Relaxed structures from a DFT study of an adlayer of CN on Si-terminated PtSi(011) (axes b < a < c)

They can include metastable forms and reference structures, such as a clean host or a free molecule. Learned potentials proposed many of the starting structures, and made any amorphous part.

A slab (CNPt48Si48), relaxed in rev-vdW-DF2 with the first 48 atoms held:
98
Lattice="13.2958 0 0 -5.9615 11.8844 0 0 0 25" pbc="T T F"
Si 6.135 1.099 6
Si 12.101 1.52 6
Si 1.321 4.07 6
Si 7.286 4.491 6
Si -3.494 7.041 6
Si 2.472 7.462 6
Si 4.988 10.012 6
Si -2.342 10.433 6
Pt 3.877 0.831 6.859
Pt 8.06 2.352 6.859
Pt -0.938 3.802 6.859
Pt 3.245 5.323 6.859
Pt 7.544 6.773 6.859
Pt -1.569 8.294 6.859
Pt 2.729 9.744 6.859
Pt 6.912 11.265 6.859
Pt 10.164 0.376 7.21
Pt 1.167 1.826 7.21
Pt 5.35 3.347 7.21
Pt 9.648 4.797 7.21
Pt 0.535 6.318 7.21
Pt 4.834 7.768 7.21
Pt -4.279 9.289 7.21
Pt 0.019 10.739 7.21
Si 7.906 0.108 8.069
Si 10.422 2.658 8.069
Si 3.091 3.079 8.069
Si 5.607 5.629 8.069
Si -1.723 6.051 8.069
Si 0.793 8.601 8.069
Si 6.758 9.022 8.069
Si -4.021 11.572 8.069
Si 4.608 0.151 9.099
Si 7.124 2.701 9.099
Si -0.206 3.122 9.099
Si 2.31 5.672 9.099
Si 8.275 6.093 9.099
Si -2.505 8.643 9.099
Si 3.461 9.065 9.099
Si 5.977 11.615 9.099
Pt 0.567 0.984 9.958
Pt 4.866 2.433 9.958
Pt 9.049 3.955 9.958
Pt 0.051 5.405 9.958
Pt 4.234 6.926 9.958
Pt 8.533 8.376 9.958
Pt -0.58 9.897 9.958
Pt 3.719 11.347 9.958
Pt 6.956 0.471 10.268
Pt 11.176 1.968 10.265
Pt 2.139 3.443 10.265
Pt 6.36 4.937 10.262
Pt -2.673 6.412 10.261
Pt 1.549 7.911 10.265
Pt 5.795 9.39 10.272
Pt -3.267 10.884 10.267
Si 2.848 1.303 11.123
Si 8.947 1.636 11.119
Si -1.967 4.27 11.12
Si 4.128 4.612 11.122
Si 6.504 7.241 11.092
Si -0.681 7.58 11.122
Si 1.702 10.211 11.122
Si 7.787 10.57 11.108
Si -0.423 1.234 12.287
Si 5.54 1.636 12.29
Si 8.061 4.182 12.28
Si 0.726 4.618 12.291
Si 3.251 7.16 12.296
Si 9.224 7.573 12.285
Si -1.573 10.136 12.284
Si 4.408 10.543 12.284
Pt 10.548 0.97 13.043
Pt 5.734 3.944 13.034
Pt 0.92 6.928 13.048
Pt -3.911 9.889 13.031
Pt 0.412 11.334 13.047
Pt 1.555 2.434 13.052
Pt 10.03 5.395 13.054
Pt 5.225 8.355 13.107
Pt 3.582 0.417 13.198
Pt 7.846 1.892 13.201
Pt -1.234 3.398 13.199
Pt 3.031 4.867 13.207
Pt 7.243 6.365 13.166
Pt -1.781 7.843 13.207
Pt 2.456 9.339 13.199
Pt 6.702 10.837 13.216
Si 7.489 8.674 14.067
Si 1.304 0.176 14.154
Si 3.826 2.712 14.172
Si 9.785 3.131 14.162
Si -0.991 5.687 14.167
Si 4.97 6.097 14.156
Si 0.167 9.085 14.156
Si 2.685 11.627 14.168
C 7.845 8.427 15.856
N 8.071 8.261 16.989

A slab (CNPt48Si48), relaxed in rev-vdW-DF2 with the first 48 atoms held:
98
Lattice="13.2958 0 0 -5.9615 11.8844 0 0 0 25" pbc="T T F"
Si 6.135 1.099 6
Si 12.101 1.52 6
Si 1.321 4.07 6
Si 7.286 4.491 6
Si -3.494 7.041 6
Si 2.472 7.462 6
Si 4.988 10.012 6
Si -2.342 10.433 6
Pt 3.877 0.831 6.859
Pt 8.06 2.352 6.859
Pt -0.938 3.802 6.859
Pt 3.245 5.323 6.859
Pt 7.544 6.773 6.859
Pt -1.569 8.294 6.859
Pt 2.729 9.744 6.859
Pt 6.912 11.265 6.859
Pt 10.164 0.376 7.21
Pt 1.167 1.826 7.21
Pt 5.35 3.347 7.21
Pt 9.648 4.797 7.21
Pt 0.535 6.318 7.21
Pt 4.834 7.768 7.21
Pt -4.279 9.289 7.21
Pt 0.019 10.739 7.21
Si 7.906 0.108 8.069
Si 10.422 2.658 8.069
Si 3.091 3.079 8.069
Si 5.607 5.629 8.069
Si -1.723 6.051 8.069
Si 0.793 8.601 8.069
Si 6.758 9.022 8.069
Si -4.021 11.572 8.069
Si 4.608 0.151 9.099
Si 7.124 2.701 9.099
Si -0.206 3.122 9.099
Si 2.31 5.672 9.099
Si 8.275 6.093 9.099
Si -2.505 8.643 9.099
Si 3.461 9.065 9.099
Si 5.977 11.615 9.099
Pt 0.567 0.984 9.958
Pt 4.866 2.433 9.958
Pt 9.049 3.955 9.958
Pt 0.051 5.405 9.958
Pt 4.234 6.926 9.958
Pt 8.533 8.376 9.958
Pt -0.58 9.897 9.958
Pt 3.719 11.347 9.958
Pt 6.955 0.471 10.268
Pt 11.176 1.968 10.265
Pt 2.139 3.444 10.265
Pt 6.36 4.937 10.262
Pt -2.673 6.411 10.261
Pt 1.549 7.911 10.265
Pt 5.796 9.39 10.272
Pt -3.267 10.882 10.266
Si 2.847 1.303 11.122
Si 8.947 1.636 11.119
Si -1.968 4.27 11.12
Si 4.128 4.612 11.122
Si 6.505 7.24 11.091
Si -0.682 7.58 11.123
Si 1.701 10.211 11.122
Si 7.788 10.57 11.108
Si -0.425 1.235 12.285
Si 5.54 1.636 12.29
Si 8.059 4.183 12.281
Si 0.724 4.619 12.291
Si 3.248 7.16 12.295
Si 9.226 7.572 12.283
Si -1.576 10.136 12.285
Si 4.406 10.543 12.286
Pt 10.547 0.971 13.043
Pt 5.733 3.945 13.034
Pt 0.918 6.928 13.048
Pt -3.917 9.885 13.037
Pt 0.41 11.334 13.046
Pt 1.554 2.435 13.051
Pt 10.029 5.395 13.055
Pt 5.224 8.355 13.105
Pt 3.579 0.416 13.197
Pt 7.845 1.893 13.201
Pt -1.235 3.398 13.199
Pt 3.029 4.866 13.206
Pt 7.243 6.371 13.168
Pt -1.782 7.844 13.208
Pt 2.454 9.339 13.2
Pt 6.702 10.837 13.214
Si 7.485 8.674 14.073
Si 1.301 0.182 14.154
Si 3.824 2.712 14.17
Si 9.783 3.13 14.163
Si -0.993 5.687 14.169
Si 4.966 6.095 14.153
Si 0.166 9.086 14.156
Si 2.683 11.627 14.167
N 7.783 8.471 15.778
C 7.993 8.317 16.934

A slab (CNPt48Si48), relaxed in rev-vdW-DF2 with the first 48 atoms held:
98
Lattice="13.2958 0 0 -5.9615 11.8844 0 0 0 25" pbc="T T F"
Si 6.135 1.099 6
Si 12.101 1.52 6
Si 1.321 4.07 6
Si 7.286 4.491 6
Si -3.494 7.041 6
Si 2.472 7.462 6
Si 4.988 10.012 6
Si -2.342 10.433 6
Pt 3.877 0.831 6.859
Pt 8.06 2.352 6.859
Pt -0.938 3.802 6.859
Pt 3.245 5.323 6.859
Pt 7.544 6.773 6.859
Pt -1.569 8.294 6.859
Pt 2.729 9.744 6.859
Pt 6.912 11.265 6.859
Pt 10.164 0.376 7.21
Pt 1.167 1.826 7.21
Pt 5.35 3.347 7.21
Pt 9.648 4.797 7.21
Pt 0.535 6.318 7.21
Pt 4.834 7.768 7.21
Pt -4.279 9.289 7.21
Pt 0.019 10.739 7.21
Si 7.906 0.108 8.069
Si 10.422 2.658 8.069
Si 3.091 3.079 8.069
Si 5.607 5.629 8.069
Si -1.723 6.051 8.069
Si 0.793 8.601 8.069
Si 6.758 9.022 8.069
Si -4.021 11.572 8.069
Si 4.608 0.151 9.099
Si 7.124 2.701 9.099
Si -0.206 3.122 9.099
Si 2.31 5.672 9.099
Si 8.275 6.093 9.099
Si -2.505 8.643 9.099
Si 3.461 9.065 9.099
Si 5.977 11.615 9.099
Pt 0.567 0.984 9.958
Pt 4.866 2.433 9.958
Pt 9.049 3.955 9.958
Pt 0.051 5.405 9.958
Pt 4.234 6.926 9.958
Pt 8.533 8.376 9.958
Pt -0.58 9.897 9.958
Pt 3.719 11.347 9.958
Pt 6.956 0.469 10.261
Pt 11.178 1.969 10.265
Pt 2.129 3.448 10.272
Pt 6.362 4.941 10.266
Pt -2.673 6.414 10.268
Pt 1.547 7.911 10.265
Pt 5.806 9.386 10.265
Pt -3.268 10.879 10.262
Si 2.838 1.299 11.09
Si 8.947 1.638 11.122
Si -1.966 4.269 11.122
Si 4.121 4.627 11.107
Si 6.514 7.245 11.121
Si -0.682 7.578 11.119
Si 1.7 10.213 11.12
Si 7.796 10.554 11.121
Si -0.42 1.217 12.294
Si 5.559 1.629 12.283
Si 8.052 4.194 12.285
Si 0.739 4.601 12.286
Si 3.242 7.177 12.285
Si 9.207 7.577 12.289
Si -1.57 10.125 12.28
Si 4.392 10.561 12.29
Pt 10.547 0.985 13.048
Pt 5.712 3.943 13.036
Pt 10.039 5.392 13.046
Pt 0.919 6.913 13.042
Pt -3.895 9.887 13.034
Pt 1.557 2.412 13.104
Pt 5.221 8.377 13.051
Pt 0.4 11.337 13.055
Pt 3.576 0.428 13.167
Pt 7.847 1.901 13.208
Pt -1.213 3.396 13.199
Pt 3.035 4.894 13.214
Pt 7.246 6.359 13.197
Pt -1.784 7.835 13.201
Pt 2.432 9.341 13.199
Pt 6.696 10.808 13.206
Si 3.818 2.731 14.071
Si 1.299 0.153 14.152
Si 9.795 3.144 14.155
Si -0.984 5.685 14.166
Si 4.968 6.123 14.153
Si 7.491 8.654 14.169
Si 0.155 9.071 14.162
Si 2.675 11.629 14.168
N 4.117 2.524 15.774
C 4.321 2.36 16.93

A slab (C4N4Pt48Si48), relaxed in rev-vdW-DF2 with the first 48 atoms held:
104
Lattice="13.2958 0 0 -5.9615 11.8844 0 0 0 25" pbc="T T F"
Si 6.135 1.099 6
Si 12.101 1.52 6
Si 1.321 4.07 6
Si 7.286 4.491 6
Si -3.494 7.041 6
Si 2.472 7.462 6
Si 4.988 10.012 6
Si -2.342 10.433 6
Pt 3.877 0.831 6.859
Pt 8.06 2.352 6.859
Pt -0.938 3.802 6.859
Pt 3.245 5.323 6.859
Pt 7.544 6.773 6.859
Pt -1.569 8.294 6.859
Pt 2.729 9.744 6.859
Pt 6.912 11.265 6.859
Pt 10.164 0.376 7.21
Pt 1.167 1.826 7.21
Pt 5.35 3.347 7.21
Pt 9.648 4.797 7.21
Pt 0.535 6.318 7.21
Pt 4.834 7.768 7.21
Pt -4.279 9.289 7.21
Pt 0.019 10.739 7.21
Si 7.906 0.108 8.069
Si 10.422 2.658 8.069
Si 3.091 3.079 8.069
Si 5.607 5.629 8.069
Si -1.723 6.051 8.069
Si 0.793 8.601 8.069
Si 6.758 9.022 8.069
Si -4.021 11.572 8.069
Si 4.608 0.151 9.099
Si 7.124 2.701 9.099
Si -0.206 3.122 9.099
Si 2.31 5.672 9.099
Si 8.275 6.093 9.099
Si -2.505 8.643 9.099
Si 3.461 9.065 9.099
Si 5.977 11.615 9.099
Pt 0.567 0.984 9.958
Pt 4.866 2.433 9.958
Pt 9.049 3.955 9.958
Pt 0.051 5.405 9.958
Pt 4.234 6.926 9.958
Pt 8.533 8.376 9.958
Pt -0.58 9.897 9.958
Pt 3.719 11.347 9.958
Pt 6.947 0.467 10.266
Pt 11.179 1.962 10.259
Pt 2.133 3.439 10.267
Pt 6.365 4.933 10.259
Pt -2.682 6.41 10.266
Pt 1.55 7.904 10.259
Pt 5.8 9.381 10.267
Pt -3.264 10.875 10.259
Si 2.844 1.292 11.095
Si 8.94 1.647 11.108
Si -1.97 4.263 11.095
Si 4.126 4.618 11.108
Si 6.511 7.234 11.095
Si -0.688 7.589 11.108
Si 1.697 10.205 11.095
Si 7.793 10.561 11.108
Si -0.384 1.199 12.286
Si 5.574 1.609 12.293
Si 8.099 4.17 12.286
Si 0.76 4.581 12.292
Si 3.283 7.141 12.286
Si 9.242 7.551 12.293
Si -1.53 10.112 12.286
Si 4.427 10.523 12.292
Pt 10.565 0.954 13.012
Pt 5.751 3.925 13.011
Pt 0.936 6.896 13.012
Pt -3.878 9.867 13.011
Pt 1.577 2.402 13.107
Pt 10.059 5.374 13.106
Pt 5.244 8.345 13.107
Pt 0.431 11.316 13.106
Pt 3.598 0.4 13.162
Pt 7.869 1.899 13.224
Pt -1.215 3.373 13.162
Pt 3.055 4.87 13.224
Pt 7.265 6.343 13.162
Pt -1.759 7.841 13.224
Pt 2.452 9.315 13.162
Pt 6.722 10.812 13.224
Si 1.327 0.142 14.145
Si 3.847 2.715 14.078
Si 9.81 3.113 14.146
Si -0.967 5.686 14.079
Si 4.994 6.084 14.145
Si 7.514 8.657 14.078
Si 0.181 9.055 14.146
Si 2.7 11.628 14.079
C 4.232 2.448 15.849
C 7.899 8.39 15.849
C -0.59 5.426 15.854
C 3.077 11.368 15.854
N 4.489 2.251 16.97
N -0.337 5.235 16.976
N 8.156 8.192 16.97
N 3.33 11.178 16.977

A slab (C4N4Pt48Si48), relaxed in rev-vdW-DF2 with the first 48 atoms held:
104
Lattice="13.2958 0 0 -5.9615 11.8844 0 0 0 25" pbc="T T F"
Si 6.135 1.099 6
Si 12.101 1.52 6
Si 1.321 4.07 6
Si 7.286 4.491 6
Si -3.494 7.041 6
Si 2.472 7.462 6
Si 4.988 10.012 6
Si -2.342 10.433 6
Pt 3.877 0.831 6.859
Pt 8.06 2.352 6.859
Pt -0.938 3.802 6.859
Pt 3.245 5.323 6.859
Pt 7.544 6.773 6.859
Pt -1.569 8.294 6.859
Pt 2.729 9.744 6.859
Pt 6.912 11.265 6.859
Pt 10.164 0.376 7.21
Pt 1.167 1.826 7.21
Pt 5.35 3.347 7.21
Pt 9.648 4.797 7.21
Pt 0.535 6.318 7.21
Pt 4.834 7.768 7.21
Pt -4.279 9.289 7.21
Pt 0.019 10.739 7.21
Si 7.906 0.108 8.069
Si 10.422 2.658 8.069
Si 3.091 3.079 8.069
Si 5.607 5.629 8.069
Si -1.723 6.051 8.069
Si 0.793 8.601 8.069
Si 6.758 9.022 8.069
Si -4.021 11.572 8.069
Si 4.608 0.151 9.099
Si 7.124 2.701 9.099
Si -0.206 3.122 9.099
Si 2.31 5.672 9.099
Si 8.275 6.093 9.099
Si -2.505 8.643 9.099
Si 3.461 9.065 9.099
Si 5.977 11.615 9.099
Pt 0.567 0.984 9.958
Pt 4.866 2.433 9.958
Pt 9.049 3.955 9.958
Pt 0.051 5.405 9.958
Pt 4.234 6.926 9.958
Pt 8.533 8.376 9.958
Pt -0.58 9.897 9.958
Pt 3.719 11.347 9.958
Pt 6.948 0.468 10.266
Pt 11.18 1.962 10.259
Pt 2.133 3.439 10.266
Pt 6.365 4.933 10.259
Pt -2.681 6.411 10.266
Pt 1.551 7.904 10.259
Pt 5.801 9.382 10.266
Pt -3.263 10.876 10.259
Si 2.844 1.293 11.095
Si 8.941 1.647 11.109
Si -1.971 4.264 11.095
Si 4.127 4.618 11.108
Si 6.511 7.235 11.095
Si -0.688 7.589 11.109
Si 1.696 10.206 11.095
Si 7.794 10.56 11.108
Si -0.383 1.2 12.286
Si 5.576 1.61 12.293
Si 8.098 4.171 12.287
Si 0.762 4.581 12.292
Si 3.284 7.143 12.286
Si 9.244 7.552 12.292
Si -1.53 10.114 12.286
Si 4.429 10.523 12.292
Pt 10.566 0.954 13.012
Pt 5.752 3.926 13.012
Pt 0.937 6.897 13.011
Pt -3.877 9.868 13.012
Pt 1.578 2.403 13.107
Pt 10.06 5.374 13.108
Pt 5.246 8.345 13.107
Pt 0.431 11.317 13.108
Pt 3.601 0.403 13.162
Pt 7.87 1.9 13.224
Pt -1.214 3.374 13.162
Pt 3.056 4.871 13.223
Pt 7.268 6.345 13.162
Pt -1.758 7.843 13.224
Pt 2.453 9.316 13.162
Pt 6.723 10.814 13.223
Si 1.33 0.142 14.146
Si 3.848 2.716 14.079
Si 9.812 3.113 14.146
Si -0.966 5.687 14.078
Si 4.997 6.085 14.146
Si 7.515 8.658 14.079
Si 0.183 9.055 14.146
Si 2.701 11.629 14.078
C 4.226 2.461 15.854
C -0.576 5.425 15.85
C 7.896 8.402 15.853
C 3.089 11.368 15.851
N 4.478 2.278 16.978
N -0.31 5.233 16.97
N 8.152 8.218 16.976
N 3.353 11.178 16.971

A slab (C4N4Pt48Si48), relaxed in rev-vdW-DF2 with the first 48 atoms held:
104
Lattice="13.2958 0 0 -5.9615 11.8844 0 0 0 25" pbc="T T F"
Si 6.135 1.099 6
Si 12.101 1.52 6
Si 1.321 4.07 6
Si 7.286 4.491 6
Si -3.494 7.041 6
Si 2.472 7.462 6
Si 4.988 10.012 6
Si -2.342 10.433 6
Pt 3.877 0.831 6.859
Pt 8.06 2.352 6.859
Pt -0.938 3.802 6.859
Pt 3.245 5.323 6.859
Pt 7.544 6.773 6.859
Pt -1.569 8.294 6.859
Pt 2.729 9.744 6.859
Pt 6.912 11.265 6.859
Pt 10.164 0.376 7.21
Pt 1.167 1.826 7.21
Pt 5.35 3.347 7.21
Pt 9.648 4.797 7.21
Pt 0.535 6.318 7.21
Pt 4.834 7.768 7.21
Pt -4.279 9.289 7.21
Pt 0.019 10.739 7.21
Si 7.906 0.108 8.069
Si 10.422 2.658 8.069
Si 3.091 3.079 8.069
Si 5.607 5.629 8.069
Si -1.723 6.051 8.069
Si 0.793 8.601 8.069
Si 6.758 9.022 8.069
Si -4.021 11.572 8.069
Si 4.608 0.151 9.099
Si 7.124 2.701 9.099
Si -0.206 3.122 9.099
Si 2.31 5.672 9.099
Si 8.275 6.093 9.099
Si -2.505 8.643 9.099
Si 3.461 9.065 9.099
Si 5.977 11.615 9.099
Pt 0.567 0.984 9.958
Pt 4.866 2.433 9.958
Pt 9.049 3.955 9.958
Pt 0.051 5.405 9.958
Pt 4.234 6.926 9.958
Pt 8.533 8.376 9.958
Pt -0.58 9.897 9.958
Pt 3.719 11.347 9.958
Pt 6.953 0.464 10.259
Pt 11.172 1.961 10.256
Pt 2.127 3.44 10.267
Pt 6.36 4.93 10.259
Pt -2.685 6.414 10.268
Pt 1.547 7.907 10.265
Pt 5.797 9.382 10.273
Pt -3.261 10.868 10.266
Si 2.861 1.294 11.072
Si 8.942 1.631 11.122
Si -1.977 4.263 11.097
Si 4.121 4.62 11.112
Si 6.509 7.233 11.093
Si -0.692 7.59 11.113
Si 1.699 10.209 11.124
Si 7.79 10.561 11.07
Si -0.419 1.2 12.293
Si 5.544 1.624 12.294
Si 8.079 4.16 12.285
Si 0.747 4.588 12.285
Si 3.257 7.15 12.291
Si 9.23 7.556 12.3
Si -1.574 10.123 12.274
Si 4.387 10.53 12.281
Pt 10.553 0.959 13.03
Pt 5.731 3.935 13.023
Pt 0.916 6.903 13.024
Pt -3.917 9.872 13.046
Pt 0.405 11.331 13.046
Pt 1.556 2.396 13.072
Pt 10.047 5.37 13.103
Pt 5.233 8.341 13.095
Pt 3.574 0.411 13.155
Pt 7.847 1.878 13.214
Pt -1.226 3.382 13.171
Pt 3.039 4.868 13.224
Pt 7.26 6.339 13.156
Pt -1.774 7.854 13.225
Pt 2.445 9.315 13.198
Pt 6.697 10.794 13.161
Si 1.318 0.14 14.098
Si 3.817 2.711 14.083
Si -0.983 5.692 14.08
Si 4.983 6.095 14.133
Si 7.496 8.653 14.086
Si 0.164 9.078 14.147
Si 9.795 3.107 14.15
Si 2.675 11.609 14.174
C 4.239 2.445 15.848
C 0.903 0.33 15.873
C -0.601 5.445 15.857
C 7.839 8.354 15.862
N 0.608 0.441 16.997
N 4.54 2.245 16.957
N -0.345 5.282 16.983
N 8.055 8.14 16.988

A slab (C8N8Pt48Si48), relaxed in rev-vdW-DF2 with the first 48 atoms held:
112
Lattice="13.2958 0 0 -5.9615 11.8844 0 0 0 25" pbc="T T F"
Si 6.135 1.099 6
Si 12.101 1.52 6
Si 1.321 4.07 6
Si 7.286 4.491 6
Si -3.494 7.041 6
Si 2.472 7.462 6
Si 4.988 10.012 6
Si -2.342 10.433 6
Pt 3.877 0.831 6.859
Pt 8.06 2.352 6.859
Pt -0.938 3.802 6.859
Pt 3.245 5.323 6.859
Pt 7.544 6.773 6.859
Pt -1.569 8.294 6.859
Pt 2.729 9.744 6.859
Pt 6.912 11.265 6.859
Pt 10.164 0.376 7.21
Pt 1.167 1.826 7.21
Pt 5.35 3.347 7.21
Pt 9.648 4.797 7.21
Pt 0.535 6.318 7.21
Pt 4.834 7.768 7.21
Pt -4.279 9.289 7.21
Pt 0.019 10.739 7.21
Si 7.906 0.108 8.069
Si 10.422 2.658 8.069
Si 3.091 3.079 8.069
Si 5.607 5.629 8.069
Si -1.723 6.051 8.069
Si 0.793 8.601 8.069
Si 6.758 9.022 8.069
Si -4.021 11.572 8.069
Si 4.608 0.151 9.099
Si 7.124 2.701 9.099
Si -0.206 3.122 9.099
Si 2.31 5.672 9.099
Si 8.275 6.093 9.099
Si -2.505 8.643 9.099
Si 3.461 9.065 9.099
Si 5.977 11.615 9.099
Pt 0.567 0.984 9.958
Pt 4.866 2.433 9.958
Pt 9.049 3.955 9.958
Pt 0.051 5.405 9.958
Pt 4.234 6.926 9.958
Pt 8.533 8.376 9.958
Pt -0.58 9.897 9.958
Pt 3.719 11.347 9.958
Pt 6.937 0.468 10.26
Pt 11.178 1.954 10.26
Pt 2.122 3.439 10.26
Pt 6.363 4.925 10.26
Pt -2.692 6.411 10.26
Pt 1.549 7.896 10.26
Pt 5.79 9.382 10.26
Pt -3.265 10.867 10.26
Si 2.852 1.293 11.078
Si 8.932 1.644 11.078
Si -1.962 4.264 11.078
Si 4.118 4.615 11.078
Si 6.519 7.236 11.078
Si -0.696 7.586 11.078
Si 1.705 10.207 11.078
Si 7.785 10.557 11.078
Si -0.445 1.2 12.291
Si 5.513 1.626 12.292
Si 8.037 4.171 12.292
Si 0.699 4.597 12.292
Si 3.222 7.143 12.292
Si 9.18 7.568 12.292
Si -1.592 10.114 12.292
Si 4.366 10.54 12.292
Pt 10.504 0.967 13.049
Pt 1.543 2.394 13.049
Pt 5.689 3.938 13.049
Pt 10.024 5.366 13.049
Pt 0.875 6.909 13.049
Pt 5.21 8.337 13.049
Pt -3.939 9.88 13.049
Pt 0.395 11.308 13.049
Pt 3.569 0.408 13.163
Pt 7.82 1.887 13.163
Pt -1.246 3.379 13.163
Pt 3.006 4.858 13.163
Pt 7.236 6.35 13.163
Pt -1.809 7.829 13.163
Pt 2.421 9.322 13.163
Pt 6.673 10.8 13.163
Si 1.299 0.151 14.098
Si 3.793 2.715 14.098
Si 9.781 3.122 14.098
Si -1.021 5.686 14.098
Si 4.966 6.093 14.098
Si 7.46 8.657 14.098
Si 0.152 9.064 14.098
Si 2.646 11.628 14.098
C 0.898 0.344 15.868
C 4.147 2.44 15.868
C 9.38 3.315 15.869
C -0.667 5.412 15.868
C 4.563 6.286 15.868
C 7.815 8.383 15.868
C -0.251 9.258 15.868
C 3.001 11.354 15.868
N 0.619 0.47 16.995
N 4.384 2.244 16.994
N 9.102 3.439 16.996
N -0.427 5.218 16.994
N 4.282 6.412 16.994
N 8.055 8.187 16.993
N -0.532 9.384 16.994
N 3.24 11.158 16.993

A slab (C8N8Pt48Si48), relaxed in rev-vdW-DF2 with the first 48 atoms held:
112
Lattice="13.2958 0 0 -5.9615 11.8844 0 0 0 25" pbc="T T F"
Si 6.135 1.099 6
Si 12.101 1.52 6
Si 1.321 4.07 6
Si 7.286 4.491 6
Si -3.494 7.041 6
Si 2.472 7.462 6
Si 4.988 10.012 6
Si -2.342 10.433 6
Pt 3.877 0.831 6.859
Pt 8.06 2.352 6.859
Pt -0.938 3.802 6.859
Pt 3.245 5.323 6.859
Pt 7.544 6.773 6.859
Pt -1.569 8.294 6.859
Pt 2.729 9.744 6.859
Pt 6.912 11.265 6.859
Pt 10.164 0.376 7.21
Pt 1.167 1.826 7.21
Pt 5.35 3.347 7.21
Pt 9.648 4.797 7.21
Pt 0.535 6.318 7.21
Pt 4.834 7.768 7.21
Pt -4.279 9.289 7.21
Pt 0.019 10.739 7.21
Si 7.906 0.108 8.069
Si 10.422 2.658 8.069
Si 3.091 3.079 8.069
Si 5.607 5.629 8.069
Si -1.723 6.051 8.069
Si 0.793 8.601 8.069
Si 6.758 9.022 8.069
Si -4.021 11.572 8.069
Si 4.608 0.151 9.099
Si 7.124 2.701 9.099
Si -0.206 3.122 9.099
Si 2.31 5.672 9.099
Si 8.275 6.093 9.099
Si -2.505 8.643 9.099
Si 3.461 9.065 9.099
Si 5.977 11.615 9.099
Pt 0.567 0.984 9.958
Pt 4.866 2.433 9.958
Pt 9.049 3.955 9.958
Pt 0.051 5.405 9.958
Pt 4.234 6.926 9.958
Pt 8.533 8.376 9.958
Pt -0.58 9.897 9.958
Pt 3.719 11.347 9.958
Pt 6.937 0.469 10.264
Pt 11.178 1.954 10.263
Pt 2.124 3.44 10.263
Pt 6.365 4.925 10.263
Pt -2.692 6.411 10.263
Pt 1.549 7.897 10.263
Pt 5.79 9.383 10.263
Pt -3.264 10.868 10.263
Si 2.853 1.294 11.079
Si 8.933 1.644 11.079
Si -1.963 4.266 11.079
Si 4.121 4.615 11.078
Si 6.519 7.237 11.078
Si -0.696 7.586 11.079
Si 1.705 10.208 11.078
Si 7.787 10.558 11.079
Si -0.444 1.204 12.293
Si 5.517 1.628 12.29
Si 8.037 4.175 12.294
Si 0.698 4.602 12.295
Si 3.224 7.147 12.292
Si 9.181 7.572 12.292
Si -1.592 10.119 12.293
Si 4.367 10.544 12.292
Pt 10.504 0.969 13.056
Pt 1.544 2.397 13.052
Pt 5.687 3.935 13.061
Pt 10.023 5.369 13.056
Pt 0.876 6.912 13.056
Pt 5.209 8.34 13.056
Pt -3.938 9.882 13.055
Pt 0.394 11.31 13.055
Pt 3.571 0.419 13.167
Pt 7.822 1.891 13.163
Pt -1.246 3.383 13.164
Pt 3.007 4.861 13.159
Pt 7.236 6.354 13.163
Pt -1.807 7.834 13.164
Pt 2.422 9.327 13.164
Pt 6.674 10.804 13.164
Si 1.299 0.153 14.098
Si 3.791 2.719 14.111
Si 9.782 3.127 14.101
Si -1.02 5.689 14.101
Si 4.967 6.098 14.097
Si 7.462 8.661 14.102
Si 0.153 9.068 14.101
Si 2.647 11.632 14.101
N 4.07 2.511 15.794
C 0.899 0.361 15.867
C 9.361 3.321 15.867
C -0.652 5.405 15.867
C 4.546 6.286 15.863
C 7.824 8.38 15.869
C -0.26 9.275 15.867
C 3.011 11.352 15.868
N 0.629 0.503 16.993
C 4.266 2.361 16.961
N 9.053 3.447 16.986
N -0.397 5.197 16.986
N 4.248 6.399 16.986
N 8.072 8.175 16.991
N -0.555 9.421 16.987
N 3.259 11.149 16.99
